Relaxed crystal structures

Hg4ZnTeSe4 (I-4m2), relaxed in r2SCAN+rVV10:
{"group": "I-4m2", "cell": {"a": 4.313, "c": 30.786}, "sites": [["Hg", "4e", 0, 0, 0.1925], ["Hg", "4e", 0, 0, 0.409], ["Zn", "2a", 0, 0, 0], ["Te", "2c", 0, 0.5, 0.25], ["Se", "4f", 0, 0.5, 0.0403], ["Se", "4f", 0, 0.5, 0.6417]]}

Hg4ZnTeS4 (I-4m2), relaxed in r2SCAN+rVV10:
{"group": "I-4m2", "cell": {"a": 4.174, "c": 29.673}, "sites": [["Hg", "4e", 0, 0, 0.188], ["Hg", "4e", 0, 0, 0.4118], ["Zn", "2a", 0, 0, 0], ["Te", "2c", 0, 0.5, 0.25], ["S", "4f", 0, 0.5, 0.0385], ["S", "4f", 0, 0.5, 0.638]]}

CdZn4TeSe4 (I-4m2), relaxed in r2SCAN+rVV10:
{"group": "I-4m2", "cell": {"a": 4.111, "c": 29.179}, "sites": [["Zn", "4e", 0, 0, 0.1956], ["Zn", "4e", 0, 0, 0.3978], ["Cd", "2a", 0, 0, 0], ["Te", "2c", 0, 0.5, 0.25], ["Se", "4f", 0, 0.5, 0.056], ["Se", "4f", 0, 0.5, 0.6488]]}

Hg4CdTeS4 (I-4m2), relaxed in r2SCAN+rVV10:
{"group": "I-4m2", "cell": {"a": 4.275, "c": 29.728}, "sites": [["Hg", "4e", 0, 0, 0.1898], ["Hg", "4e", 0, 0, 0.4061], ["Cd", "2a", 0, 0, 0], ["Te", "2c", 0, 0.5, 0.25], ["S", "4f", 0, 0.5, 0.0463], ["S", "4f", 0, 0.5, 0.6417]]}

HgZn4TeSe4 (I-4m2), relaxed in r2SCAN+rVV10:
{"group": "I-4m2", "cell": {"a": 4.113, "c": 29.259}, "sites": [["Zn", "4e", 0, 0, 0.1958], ["Zn", "4e", 0, 0, 0.3974], ["Hg", "2a", 0, 0, 0], ["Te", "2c", 0, 0.5, 0.25], ["Se", "4f", 0, 0.5, 0.0569], ["Se", "4f", 0, 0.5, 0.6491]]}
